Relaxed crystal structures

LaZnC (C2/m), relaxed in r2SCAN:
{"group": "C2/m", "cell": {"a": 7.722, "b": 4.014, "c": 8.134, "beta": 104.44}, "sites": [["La", "4i", 0.0868, 0, 0.302], ["Zn", "4i", 0.3397, 0, 0.0014], ["C", "4i", 0.4158, 0, 0.4583]]}

La8ReZn7C8 (Cm), relaxed in r2SCAN:
{"group": "Cm", "cell": {"a": 15.365, "b": 8.137, "c": 9.594, "beta": 126.5}, "sites": [["La", "2a", 0, 0, 0], ["La", "2a", 0.2077, 0, 0.5804], ["La", "2a", 0.49, 0, 0.9959], ["La", "2a", 0.7061, 0, 0.5979], ["La", "4b", 0.2379, 0.2458, 0.9993], ["La", "4b", 0.4433, 0.2373, 0.5765], ["Re", "2a", 0.2621, 0, 0.2793], ["Zn", "2a", 0.4287, 0, 0.2899], ["Zn", "2a", 0.7666, 0, 0.2915], ["Zn", "2a", 0.9315, 0, 0.2998], ["Zn", "4b", 0.0163, 0.2485, 0.2912], ["Zn", "4b", 0.1775, 0.2538, 0.2922], ["C", "2a", 0.0705, 0, 0.8126], ["C", "2a", 0.112, 0, 0.7285], ["C", "2a", 0.5763, 0, 0.8376], ["C", "2a", 0.6155, 0, 0.7489], ["C", "4b", 0.3278, 0.2494, 0.8417], ["C", "4b", 0.368, 0.25, 0.7544]]}

La8Zn7C8As (Cm), relaxed in r2SCAN:
{"group": "Cm", "cell": {"a": 15.209, "b": 8.231, "c": 9.577, "beta": 126.12}, "sites": [["La", "2a", 0, 0, 0], ["La", "2a", 0.2167, 0, 0.599], ["La", "2a", 0.495, 0, 0.9991], ["La", "2a", 0.7123, 0, 0.5991], ["La", "4b", 0.2511, 0.2481, 0.0011], ["La", "4b", 0.4676, 0.2472, 0.5996], ["Zn", "2a", 0.2725, 0, 0.3004], ["Zn", "2a", 0.7766, 0, 0.3003], ["Zn", "2a", 0.9398, 0, 0.3016], ["Zn", "4b", 0.0271, 0.247, 0.3028], ["Zn", "4b", 0.1894, 0.253, 0.3007], ["C", "2a", 0.0867, 0, 0.8416], ["C", "2a", 0.1298, 0, 0.757], ["C", "2a", 0.5862, 0, 0.8471], ["C", "2a", 0.632, 0, 0.7669], ["C", "4b", 0.3376, 0.2512, 0.8421], ["C", "4b", 0.3792, 0.2525, 0.7552], ["As", "2a", 0.4346, 0, 0.2927]]}

La2ZnGaC2 (Cm), relaxed in r2SCAN:
{"group": "Cm", "cell": {"a": 7.645, "b": 4.096, "c": 8.081, "beta": 104.3}, "sites": [["La", "2a", 0.0868, 0, 0.302], ["La", "2a", 0.9213, 0, 0.7051], ["Zn", "2a", 0.3411, 0, 0.0007], ["Ga", "2a", 0.6661, 0, 1.0068], ["C", "2a", 0.4201, 0, 0.4612], ["C", "2a", 0.5893, 0, 0.5439]]}

La8Zn7C8Bi (Cm), relaxed in r2SCAN:
{"group": "Cm", "cell": {"a": 15.554, "b": 8.222, "c": 9.698, "beta": 126.08}, "sites": [["La", "2a", 0, 0, 0], ["La", "2a", 0.2177, 0, 0.6087], ["La", "2a", 0.4946, 0, 0.9967], ["La", "2a", 0.7132, 0, 0.6069], ["La", "4b", 0.2492, 0.2519, 0.9991], ["La", "4b", 0.4686, 0.2524, 0.6117], ["Zn", "2a", 0.4486, 0, 0.2999], ["Zn", "2a", 0.7805, 0, 0.306], ["Zn", "2a", 0.9377, 0, 0.3027], ["Zn", "4b", 0.0252, 0.2433, 0.3053], ["Zn", "4b", 0.1787, 0.2721, 0.2984], ["C", "2a", 0.0848, 0, 0.8414], ["C", "2a", 0.1318, 0, 0.7655], ["C", "2a", 0.584, 0, 0.8453], ["C", "2a", 0.6289, 0, 0.7658], ["C", "4b", 0.3343, 0.2534, 0.8425], ["C", "4b", 0.3779, 0.2522, 0.7612], ["Bi", "2a", 0.2776, 0, 0.3086]]}

La8Zn7C8Sb (Cm), relaxed in r2SCAN:
{"group": "Cm", "cell": {"a": 15.442, "b": 8.231, "c": 9.662, "beta": 126.08}, "sites": [["La", "2a", 0, 0, 0], ["La", "2a", 0.2174, 0, 0.6054], ["La", "2a", 0.4947, 0, 0.9976], ["La", "2a", 0.7125, 0, 0.6039], ["La", "4b", 0.2463, 0.2514, 0.9964], ["La", "4b", 0.4649, 0.2507, 0.6046], ["Zn", "2a", 0.2672, 0, 0.3043], ["Zn", "2a", 0.7754, 0, 0.3024], ["Zn", "2a", 0.9354, 0, 0.301], ["Zn", "4b", 0.0318, 0.2352, 0.3059], ["Zn", "4b", 0.1881, 0.2549, 0.3005], ["C", "2a", 0.0849, 0, 0.8408], ["C", "2a", 0.129, 0, 0.7594], ["C", "2a", 0.5824, 0, 0.8426], ["C", "2a", 0.629, 0, 0.7652], ["C", "4b", 0.3356, 0.252, 0.8438], ["C", "4b", 0.3786, 0.2532, 0.7608], ["Sb", "2a", 0.4351, 0, 0.2964]]}

La8Zn7C8Sb (Cm), relaxed in PBEsol:
{"group": "Cm", "cell": {"a": 15.406, "b": 8.141, "c": 9.489, "beta": 127.21}, "sites": [["La", "2a", 0, 0, 0], ["La", "2a", 0.2176, 0, 0.607], ["La", "2a", 0.4931, 0, 0.9969], ["La", "2a", 0.7124, 0, 0.6065], ["La", "4b", 0.2454, 0.251, 0.9957], ["La", "4b", 0.4651, 0.2506, 0.6074], ["Zn", "2a", 0.2658, 0, 0.2998], ["Zn", "2a", 0.7733, 0, 0.2981], ["Zn", "2a", 0.937, 0, 0.3091], ["Zn", "4b", 0.0288, 0.2345, 0.2997], ["Zn", "4b", 0.1899, 0.2554, 0.3074], ["C", "2a", 0.0846, 0, 0.8422], ["C", "2a", 0.1283, 0, 0.7575], ["C", "2a", 0.582, 0, 0.8453], ["C", "2a", 0.6291, 0, 0.7665], ["C", "4b", 0.3353, 0.2526, 0.8461], ["C", "4b", 0.378, 0.2536, 0.7603], ["Sb", "2a", 0.4363, 0, 0.3005]]}

LiLa8Zn7C8 (Cm), relaxed in r2SCAN:
{"group": "Cm", "cell": {"a": 15.503, "b": 8.031, "c": 9.771, "beta": 125.77}, "sites": [["Li", "2a", 0, 0, 0], ["La", "2a", 0.0543, 0, 0.68], ["La", "2a", 0.271, 0, 0.2889], ["La", "2a", 0.5498, 0, 0.6777], ["La", "2a", 0.769, 0, 0.2946], ["La", "4b", 0.0139, 0.2529, 0.2885], ["La", "4b", 0.2976, 0.2467, 0.6778], ["Zn", "2a", 0.3276, 0, 0.983], ["Zn", "2a", 0.4847, 0, 0.9833], ["Zn", "2a", 0.825, 0, 0.9817], ["Zn", "4b", 0.0814, 0.2656, 0.9843], ["Zn", "4b", 0.2395, 0.2476, 0.9849], ["C", "2a", 0.1347, 0, 0.5164], ["C", "2a", 0.1761, 0, 0.4311], ["C", "2a", 0.635, 0, 0.5227], ["C", "2a", 0.6806, 0, 0.4445], ["C", "4b", 0.3873, 0.2516, 0.5287], ["C", "4b", 0.4313, 0.2503, 0.4478]]}

La8Zn7GeC8 (Cm), relaxed in r2SCAN:
{"group": "Cm", "cell": {"a": 15.309, "b": 8.169, "c": 9.613, "beta": 126.11}, "sites": [["La", "2a", 0, 0, 0], ["La", "2a", 0.2144, 0, 0.5962], ["La", "2a", 0.4933, 0, 0.9991], ["La", "2a", 0.7093, 0, 0.5982], ["La", "4b", 0.2498, 0.2478, 0.0002], ["La", "4b", 0.4653, 0.2477, 0.5984], ["Zn", "2a", 0.2742, 0, 0.2991], ["Zn", "2a", 0.7736, 0, 0.2986], ["Zn", "2a", 0.9384, 0, 0.3003], ["Zn", "4b", 0.0252, 0.2514, 0.3003], ["Zn", "4b", 0.1876, 0.2499, 0.3003], ["Ge", "2a", 0.4329, 0, 0.2928], ["C", "2a", 0.0858, 0, 0.8404], ["C", "2a", 0.1276, 0, 0.7546], ["C", "2a", 0.5848, 0, 0.8474], ["C", "2a", 0.629, 0, 0.7658], ["C", "4b", 0.3356, 0.2518, 0.8403], ["C", "4b", 0.3769, 0.252, 0.7539]]}

La8NiZn7C8 (Cm), relaxed in r2SCAN:
{"group": "Cm", "cell": {"a": 15.385, "b": 8.009, "c": 9.645, "beta": 126.22}, "sites": [["La", "2a", 0, 0, 0], ["La", "2a", 0.2134, 0, 0.5985], ["La", "2a", 0.497, 0, 0.9988], ["La", "2a", 0.7105, 0, 0.5982], ["La", "4b", 0.2467, 0.2541, 0.0022], ["La", "4b", 0.4556, 0.2569, 0.5911], ["Ni", "2a", 0.7798, 0, 0.2906], ["Zn", "2a", 0.2715, 0, 0.2968], ["Zn", "2a", 0.4359, 0, 0.3019], ["Zn", "2a", 0.938, 0, 0.3009], ["Zn", "4b", 0.0256, 0.2512, 0.2954], ["Zn", "4b", 0.1895, 0.2645, 0.2987], ["C", "2a", 0.0847, 0, 0.8401], ["C", "2a", 0.1254, 0, 0.7533], ["C", "2a", 0.5783, 0, 0.8336], ["C", "2a", 0.6201, 0, 0.749], ["C", "4b", 0.3335, 0.2522, 0.844], ["C", "4b", 0.374, 0.2524, 0.7568]]}
